Relaxed surfaces of ScTi2O5 (Cmcm)

Miller indices refer to the conventional cell with roughly a = 3.8 Å, b = 10.0 Å, c = 10.2 Å. A slab's termination, or an adsorbate's site, needn't be the most stable one. Unless it was free, the lattice is the bulk crystal's, which may come from another functional.

A (023) slab (80 O, 16 Sc and 32 Ti atoms, net moment 1.8 μB), relaxed in r2SCAN:
128
Lattice="7.6611 0 0 1.9067 18.0069 0 0 0 25.6838" pbc="T T F"
O 1.915 6.688 7.542
O 5.747 6.688 7.542
O 3.841 0.898 7.873
O 7.671 0.898 7.874
O 1.921 3.608 8.006
O 5.752 3.608 8.006
O 3.829 8.872 8.211
O 7.656 8.872 8.211
Sc 3.836 2.893 8.297
Sc 7.667 2.894 8.298
O 1.918 15.214 8.349
O 5.75 15.214 8.349
Ti 1.914 8.248 8.495
Ti 5.744 8.248 8.494
Ti 1.92 17.328 8.653
Ti 5.75 17.328 8.652
Ti 3.82 14.78 8.837
Ti 7.651 14.78 8.838
O 3.834 16.908 8.849
O 7.665 16.908 8.85
Ti 1.92 5.399 8.856
Ti 5.75 5.398 8.856
Sc 3.826 10.772 9.137
Sc 7.657 10.772 9.137
O 3.792 12.823 9.087
O 7.623 12.823 9.088
O 3.836 5.009 9.168
O 7.666 5.01 9.169
O 1.911 10.211 9.489
O 5.741 10.212 9.49
O 1.918 7.228 9.947
O 5.748 7.229 9.947
O 3.839 2.581 10.263
O 7.669 2.58 10.264
O 1.917 17.63 10.608
O 5.748 17.63 10.608
O 3.92 14.976 10.713
O 7.751 14.975 10.713
O 1.921 4.817 10.953
O 5.751 4.818 10.953
Ti 3.813 13.1 11.111
Ti 7.644 13.099 11.111
Sc 3.832 16.979 11.059
Sc 7.663 16.979 11.06
Ti 3.836 4.358 11.207
Ti 7.667 4.359 11.208
O 3.826 10.919 11.188
O 7.656 10.919 11.188
O 1.912 12.712 11.525
O 5.743 12.712 11.525
Ti 1.91 10.544 11.576
Ti 5.741 10.546 11.577
Ti 3.839 1.43 11.718
Ti 7.669 1.43 11.719
O 1.922 0.934 11.973
O 5.753 0.934 11.974
Sc 1.923 6.729 11.962
Sc 5.753 6.729 11.962
O 1.91 8.785 12.188
O 5.74 8.785 12.189
O 3.837 6.096 12.364
O 7.667 6.097 12.364
O 3.838 3.162 12.648
O 7.669 3.162 12.649
O 3.817 16.497 13.035
O 7.647 16.497 13.035
O 3.819 13.563 13.32
O 7.649 13.563 13.32
O 1.915 10.875 13.495
O 5.746 10.875 13.495
O 3.826 0.719 13.71
O 7.658 0.719 13.711
Sc 1.902 12.93 13.722
Sc 5.733 12.931 13.722
Ti 1.91 0.223 13.965
Ti 5.74 0.223 13.966
Ti 1.915 9.115 14.108
Ti 5.745 9.114 14.107
O 1.913 6.947 14.159
O 5.743 6.947 14.159
O 3.83 8.741 14.495
O 7.66 8.74 14.495
Ti 3.819 15.301 14.476
Ti 7.65 15.301 14.477
Sc 3.823 2.681 14.624
Sc 7.653 2.68 14.625
Ti 3.842 6.56 14.573
Ti 7.673 6.56 14.573
O 1.904 14.842 14.73
O 5.735 14.842 14.731
O 3.735 4.684 14.971
O 7.566 4.684 14.971
O 1.908 2.029 15.075
O 5.738 2.029 15.076
O 3.816 17.079 15.42
O 7.647 17.079 15.421
O 1.907 12.431 15.737
O 5.737 12.43 15.737
O 1.914 9.449 16.195
O 5.745 9.447 16.194
Sc 3.829 8.887 16.547
Sc 7.659 8.887 16.547
O 3.82 14.649 16.514
O 7.65 14.65 16.516
O 3.863 6.837 16.596
O 7.694 6.837 16.597
O 3.821 2.752 16.834
O 7.652 2.752 16.834
Ti 3.835 4.88 16.846
Ti 7.666 4.88 16.846
Ti 1.904 14.26 16.828
Ti 5.735 14.261 16.828
Ti 1.905 2.332 17.031
Ti 5.736 2.332 17.032
Ti 1.911 11.411 17.189
Ti 5.742 11.412 17.19
O 1.906 4.446 17.335
O 5.736 4.446 17.335
Sc 3.819 16.766 17.386
Sc 7.649 16.767 17.386
O 3.829 10.787 17.473
O 7.657 10.787 17.473
O 1.904 16.052 17.678
O 5.734 16.051 17.678
O 1.908 0.755 17.81
O 5.739 0.755 17.811
O 1.91 12.972 18.142
O 5.739 12.972 18.142

A (023) slab with F added as an adsorbate (1 F, 80 O, 16 Sc and 32 Ti atoms, net moment 1.4 μB), relaxed in r2SCAN with the first 64 atoms held:
129
Lattice="7.6611 0 0 1.9067 18.0069 0 0 0 25.6838" pbc="T T F"
O 1.915 6.688 6.292
O 5.747 6.688 6.292
O 3.841 0.898 6.623
O 7.671 0.898 6.624
O 1.921 3.608 6.756
O 5.752 3.608 6.756
Sc 3.836 2.893 7.047
Sc 7.667 2.894 7.048
O 3.829 8.872 6.961
O 7.656 8.872 6.961
O 1.918 15.214 7.099
O 5.75 15.214 7.099
Ti 1.914 8.248 7.245
Ti 5.744 8.248 7.244
Ti 1.92 17.328 7.403
Ti 5.75 17.328 7.402
Ti 1.92 5.399 7.606
Ti 5.75 5.398 7.606
Ti 3.82 14.78 7.587
Ti 7.651 14.78 7.588
O 3.834 16.908 7.599
O 7.665 16.908 7.6
O 3.792 12.823 7.837
O 7.623 12.823 7.838
O 3.836 5.009 7.918
O 7.666 5.01 7.919
Sc 3.826 10.772 7.887
Sc 7.657 10.772 7.887
O 1.911 10.211 8.239
O 5.741 10.212 8.24
O 1.918 7.228 8.697
O 5.748 7.229 8.697
O 3.839 2.581 9.013
O 7.669 2.58 9.014
O 1.917 17.63 9.358
O 5.748 17.63 9.358
O 3.92 14.976 9.463
O 7.751 14.975 9.463
O 1.921 4.817 9.703
O 5.751 4.818 9.703
Sc 3.832 16.979 9.809
Sc 7.663 16.979 9.81
O 3.826 10.919 9.938
O 7.656 10.919 9.938
Ti 3.813 13.1 9.861
Ti 7.644 13.099 9.861
Ti 3.836 4.358 9.957
Ti 7.667 4.359 9.958
Ti 1.91 10.544 10.326
Ti 5.741 10.546 10.327
O 1.912 12.712 10.275
O 5.743 12.712 10.275
Ti 3.839 1.43 10.468
Ti 7.669 1.43 10.469
O 1.922 0.934 10.723
O 5.753 0.934 10.724
Sc 1.923 6.729 10.712
Sc 5.753 6.729 10.712
O 1.91 8.785 10.938
O 5.74 8.785 10.939
O 3.837 6.096 11.114
O 7.667 6.097 11.114
O 3.838 3.162 11.398
O 7.669 3.162 11.399
O 3.818 16.526 11.784
O 7.643 16.472 11.775
O 3.82 13.557 12.063
O 7.65 13.573 12.053
O 1.94 10.871 12.254
O 5.719 10.871 12.253
O 3.798 0.714 12.469
O 7.699 0.704 12.47
Sc 1.903 12.932 12.461
Sc 5.735 12.932 12.462
Ti 1.917 0.222 12.717
Ti 5.747 0.245 12.731
O 1.892 6.932 12.885
O 5.776 6.931 12.885
Ti 1.94 9.118 12.89
Ti 5.723 9.117 12.89
Ti 3.82 15.29 13.22
Ti 7.651 15.303 13.202
Ti 3.832 6.577 13.258
Ti 7.664 6.572 13.326
O 3.83 8.647 13.256
O 7.662 8.747 13.276
Sc 3.827 2.686 13.37
Sc 7.67 2.679 13.373
O 1.873 14.875 13.457
O 5.768 14.874 13.46
O 3.825 4.716 13.727
O 7.668 4.686 13.712
O 1.922 2.035 13.817
O 5.744 2.061 13.8
O 3.826 17.128 14.173
O 7.654 17.069 14.165
O 1.87 12.469 14.462
O 5.779 12.468 14.461
O 5.731 9.448 14.962
O 1.928 9.454 14.959
O 3.837 6.715 15.16
O 3.823 14.658 15.227
O 7.665 6.83 15.327
Sc 7.66 8.913 15.332
O 7.653 14.665 15.259
O 3.833 2.8 15.566
O 7.664 2.753 15.577
Ti 3.831 4.873 15.601
Ti 7.666 4.891 15.583
Sc 3.828 8.871 15.558
Ti 1.9 14.281 15.568
Ti 5.745 14.282 15.567
Ti 1.906 2.336 15.797
Ti 5.76 2.342 15.781
Ti 1.919 11.438 15.902
Ti 5.734 11.438 15.902
O 1.875 4.459 16.075
O 5.793 4.459 16.069
O 3.829 10.948 16.082
Sc 3.824 16.787 16.136
Sc 7.653 16.777 16.133
O 7.659 10.822 16.183
O 1.912 16.063 16.417
O 5.734 16.06 16.419
O 5.741 0.757 16.548
O 1.923 0.757 16.578
O 1.906 12.998 16.867
O 5.745 12.998 16.867
F 3.808 8.382 17.371
